Relaxed crystal structures

Pr5Si3O12N (P63/m), relaxed in r2SCAN:
{"group": "P6_3/m", "cell": {"a": 9.664, "c": 7.169}, "sites": [["Pr", "4f", "1/3", "2/3", -0.0003], ["Pr", "6h", 0.2274, 0.9892, 0.25], ["Si", "6h", 0.4076, 0.3719, 0.25], ["O", "6h", 0.3319, 0.489, 0.25], ["O", "6h", 0.6024, 0.4689, 0.25], ["O", "12i", 0.3552, 0.2582, 0.065], ["N", "2a", 0, 0, 0.25]]}

Pr2O3 (R-3c), relaxed in r2SCAN:
{"group": "R-3c", "cell": {"a": 6.158, "c": 15.662}, "sites": [["Pr", "12c", 0, 0, 0.3613], ["O", "18e", 0.2872, 0, 0.25]]}

Pr2O3 (R-3c), relaxed in HSE06:
{"group": "R-3c", "cell": {"a": 6.143, "c": 15.751}, "sites": [["Pr", "12c", 0, 0, 0.3605], ["O", "18e", 0.2879, 0, 0.25]]}

Pr5Si3O9N3 (P63/m), relaxed in r2SCAN:
{"group": "P6_3/m", "cell": {"a": 9.861, "c": 7.168}, "sites": [["Pr", "4f", "1/3", "2/3", 0.0103], ["Pr", "6h", 0.2926, 0.977, 0.25], ["Si", "6h", 0.3928, 0.3522, 0.25], ["N", "6h", 0.3521, 0.4973, 0.25], ["O", "6h", 0.5878, 0.4429, 0.25], ["O", "12i", 0.3386, 0.2304, 0.0706]]}

Pr2O3 (C2/m), relaxed in r2SCAN:
{"group": "C2/m", "cell": {"a": 14.541, "b": 3.735, "c": 9.099, "beta": 99.8}, "sites": [["Pr", "4i", 0.6347, 0, 0.4894], ["Pr", "4i", 0.6901, 0, 0.1381], ["Pr", "4i", 0.9658, 0, 0.1888], ["O", "4i", 0.1294, 0, 0.2869], ["O", "4i", 0.8245, 0, 0.0259], ["O", "4i", 0.7991, 0, 0.3716], ["O", "4i", 0.4745, 0, 0.3445], ["O", "2b", 0, 0.5, 0]]}

Pr2SiO5 (P21/c), relaxed in r2SCAN:
{"group": "P2_1/c", "cell": {"a": 9.303, "b": 7.394, "c": 6.954, "beta": 108.51}, "sites": [["Pr", "4e", 0.1097, 0.1538, 0.4063], ["Pr", "4e", 0.5192, 0.6241, 0.2346], ["Si", "4e", 0.2013, 0.5807, 0.4563], ["O", "4e", 0.2051, 0.4303, 0.633], ["O", "4e", 0.1346, 0.4618, 0.2486], ["O", "4e", 0.3807, 0.6336, 0.5059], ["O", "4e", 0.0926, 0.752, 0.4421], ["O", "4e", 0.3839, 0.3757, 0.0455]]}

Pr8Si4O17N2 (P1), relaxed in r2SCAN:
{"group": "P1", "cell": {"a": 9.338, "b": 7.312, "c": 6.983, "alpha": 90.37, "beta": 108.63, "gamma": 88.33}, "sites": [["Pr", "1a", 0.098, 0.14, 0.41], ["Pr", "1a", 0.8901, 0.838, 0.6016], ["Pr", "1a", 0.8856, 0.6344, 0.1112], ["Pr", "1a", 0.1283, 0.3482, 0.9155], ["Pr", "1a", 0.5296, 0.611, 0.2714], ["Pr", "1a", 0.4709, 0.3868, 0.7688], ["Pr", "1a", 0.5386, 0.1129, 0.2491], ["Pr", "1a", 0.5158, 0.86, 0.7558], ["Si", "1a", 0.1915, 0.6023, 0.4484], ["Si", "1a", 0.8137, 0.3814, 0.5761], ["Si", "1a", 0.7917, 0.063, 0.0398], ["Si", "1a", 0.2443, 0.9379, 0.9577], ["O", "1a", 0.2018, 0.4396, 0.6236], ["O", "1a", 0.7961, 0.5334, 0.3868], ["O", "1a", 0.8013, 0.8985, 0.8875], ["O", "1a", 0.2379, 0.0832, 0.1373], ["O", "1a", 0.1332, 0.4724, 0.2421], ["O", "1a", 0.8795, 0.519, 0.7741], ["O", "1a", 0.7813, 0.9542, 0.2394], ["O", "1a", 0.2676, 0.0637, 0.7689], ["O", "1a", 0.3776, 0.6354, 0.5083], ["O", "1a", 0.6272, 0.3409, 0.5272], ["O", "1a", 0.6154, 0.141, 0.9451], ["O", "1a", 0.416, 0.8487, 0.0499], ["N", "1a", 0.0779, 0.7892, 0.4169], ["N", "1a", 0.9291, 0.1964, 0.5994], ["O", "1a", 0.9147, 0.2184, 0.0866], ["O", "1a", 0.1135, 0.7929, 0.8962], ["O", "1a", 0.403, 0.3799, 0.0644], ["O", "1a", 0.6125, 0.6086, 0.9524], ["O", "1a", 0.6028, 0.8794, 0.4849]]}

Pr5Si3O12N (Pm), relaxed in r2SCAN:
{"group": "Pm", "cell": {"a": 9.586, "b": 7.186, "c": 9.665, "beta": 120}, "sites": [["Pr", "2c", 0.338, 0.2407, 0.6667], ["Pr", "2c", 0.6654, 0.2467, 0.3322], ["Pr", "1a", 0.2381, 0, 0.9909], ["Pr", "1a", 0.016, 0, 0.2482], ["Pr", "1a", 0.7476, 0, 0.7679], ["Pr", "1b", 0.7696, 0.5, 0.0166], ["Pr", "1b", 0.9881, 0.5, 0.7565], ["Pr", "1b", 0.2457, 0.5, 0.2344], ["Si", "1a", 0.3999, 0, 0.3727], ["Si", "1a", 0.6295, 0, 0.0314], ["Si", "1a", 0.9658, 0, 0.6017], ["Si", "1b", 0.5999, 0.5, 0.6306], ["Si", "1b", 0.3709, 0.5, 0.9678], ["Si", "1b", 0.0303, 0.5, 0.4017], ["N", "1a", 0.3104, 0, 0.4808], ["N", "1a", 0.5156, 0, 0.8354], ["O", "1a", 0.1599, 0, 0.6874], ["O", "1b", 0.6741, 0.5, 0.5117], ["O", "1b", 0.4868, 0.5, 0.1614], ["O", "1b", 0.8357, 0.5, 0.3267], ["O", "1a", 0.5998, 0, 0.4698], ["O", "1a", 0.5344, 0, 0.1351], ["O", "1a", 0.8758, 0, 0.4071], ["O", "1b", 0.404, 0.5, 0.531], ["O", "1b", 0.4744, 0.5, 0.8765], ["O", "1b", 0.1245, 0.5, 0.596], ["O", "2c", 0.3549, 0.1841, 0.252], ["O", "2c", 0.7493, 0.185, 0.1057], ["O", "2c", 0.9017, 0.1852, 0.6511], ["O", "2c", 0.6604, 0.3207, 0.7492], ["O", "2c", 0.2518, 0.3191, 0.9089], ["O", "2c", 0.0867, 0.3214, 0.3382], ["O", "1a", 0.0007, 0, -0.0005], ["O", "1b", 0.0018, 0.5, 0.0009]]}

Pr10Si6O22(CN)N3 (P3), relaxed in r2SCAN:
{"group": "P3", "cell": {"a": 9.706, "c": 7.206}, "sites": [["Pr", "1b", "1/3", "2/3", 0.015], ["Pr", "1b", "1/3", "2/3", 0.4783], ["Pr", "1c", "2/3", "1/3", 0.0021], ["Pr", "1c", "2/3", "1/3", 0.4857], ["Pr", "3d", 0.23, 0.9846, 0.2504], ["Pr", "3d", 0.7361, 0.0127, 0.7389], ["Si", "3d", 0.4024, 0.3728, 0.2448], ["Si", "3d", 0.6056, 0.6373, 0.7499], ["N", "3d", 0.3076, 0.474, 0.2512], ["O", "3d", 0.5996, 0.4712, 0.2408], ["O", "3d", 0.3568, 0.2537, 0.0592], ["O", "3d", 0.3692, 0.2577, 0.4323], ["O", "3d", 0.6691, 0.5099, 0.7479], ["O", "3d", 0.4109, 0.5382, 0.7422], ["O", "3d", 0.6748, 0.7594, 0.5752], ["O", "3d", 0.6578, 0.7524, 0.9297], ["O", "1a", 0, 0, 0.3187], ["N", "1a", 0, 0, 0.7647], ["C", "1a", 0, 0, 0.9275]]}

Pr10Si6O20(CN2)N4 (P1), relaxed in r2SCAN:
{"group": "P1", "cell": {"a": 9.711, "b": 9.826, "c": 7.197, "alpha": 90.05, "beta": 90.05, "gamma": 120.48}, "sites": [["Pr", "1a", 0.3333, 0.6667, 0.013], ["Pr", "1a", 0.3345, 0.6675, 0.4874], ["Pr", "1a", 0.6651, 0.3308, 0.9904], ["Pr", "1a", 0.6667, 0.3323, 0.4923], ["Pr", "1a", 0.2575, 0.9768, 0.243], ["Pr", "1a", 0.0191, 0.2778, 0.2432], ["Pr", "1a", 0.7169, 0.7323, 0.2445], ["Pr", "1a", 0.7475, 0.008, 0.7474], ["Pr", "1a", 0.9774, 0.728, 0.7485], ["Pr", "1a", 0.2861, 0.2705, 0.7459], ["Si", "1a", 0.3961, 0.3595, 0.2449], ["Si", "1a", 0.6383, 0.0296, 0.2458], ["Si", "1a", 0.9683, 0.6021, 0.2466], ["Si", "1a", 0.6036, 0.6302, 0.7447], ["Si", "1a", 0.362, 0.9622, 0.7444], ["Si", "1a", 0.0315, 0.3948, 0.7447], ["N", "1a", 0.3245, 0.4804, 0.2443], ["N", "1a", 0.5227, 0.8354, 0.2448], ["N", "1a", 0.1638, 0.6797, 0.2454], ["N", "1a", 0.6586, 0.4948, 0.7455], ["O", "1a", 0.4823, 0.152, 0.7435], ["O", "1a", 0.8377, 0.3131, 0.7451], ["O", "1a", 0.5948, 0.4539, 0.2382], ["O", "1a", 0.5378, 0.1258, 0.2367], ["O", "1a", 0.8679, 0.4056, 0.2355], ["O", "1a", 0.4061, 0.5445, 0.7549], ["O", "1a", 0.4665, 0.8742, 0.7567], ["O", "1a", 0.1151, 0.5866, 0.7583], ["O", "1a", 0.3439, 0.2367, 0.0641], ["O", "1a", 0.7623, 0.1015, 0.0653], ["O", "1a", 0.8982, 0.6567, 0.0689], ["O", "1a", 0.3586, 0.2448, 0.4306], ["O", "1a", 0.7522, 0.1089, 0.4333], ["O", "1a", 0.8901, 0.6352, 0.4342], ["O", "1a", 0.652, 0.7489, 0.5636], ["O", "1a", 0.2515, 0.8945, 0.5597], ["O", "1a", 0.1014, 0.3559, 0.5596], ["O", "1a", 0.6795, 0.7616, 0.9156], ["O", "1a", 0.2379, 0.9066, 0.9183], ["O", "1a", 0.0906, 0.3283, 0.9166], ["N", "1a", -0.0009, -0.0022, 0.3196], ["C", "1a", 0.0046, 0.0018, 0.4902], ["N", "1a", 1.0099, 1.0057, 0.6612]]}

Pr10Si6O20(CN2)N4 (P-1), relaxed in r2SCAN:
{"group": "P-1", "cell": {"a": 9.79, "b": 9.78, "c": 7.157, "alpha": 90.31, "beta": 90.28, "gamma": 120.33}, "sites": [["Pr", "2i", 0.3309, 0.6717, 1.0004], ["Pr", "2i", 0.3479, 0.675, 0.5152], ["Pr", "2i", 0.2578, 0.993, 0.2515], ["Pr", "2i", 0.0161, 0.2587, 0.2439], ["Pr", "2i", 0.7313, 0.7324, 0.2397], ["Si", "2i", 0.3948, 0.3679, 0.252], ["Si", "2i", 0.6363, 0.0309, 0.2445], ["Si", "2i", 0.9734, 0.6003, 0.2576], ["O", "2i", 0.3217, 0.4871, 0.2579], ["O", "2i", 0.5305, 0.8348, 0.2417], ["O", "2i", 0.1645, 0.679, 0.2611], ["N", "2i", 0.5914, 0.4589, 0.2229], ["N", "2i", 0.5305, 0.1224, 0.233], ["O", "2i", 0.8819, 0.4067, 0.2452], ["O", "2i", 0.2861, 0.2307, 0.0931], ["O", "2i", 0.766, 0.0917, 0.0711], ["O", "2i", 0.9182, 0.6602, 0.0747], ["O", "2i", 0.3552, 0.2606, 0.4444], ["O", "2i", 0.7521, 0.0974, 0.4314], ["O", "2i", 0.9027, 0.6435, 0.4397], ["N", "2i", -0.0042, -0.0057, 0.3288], ["C", "1b", 0, 0, 0.5]]}
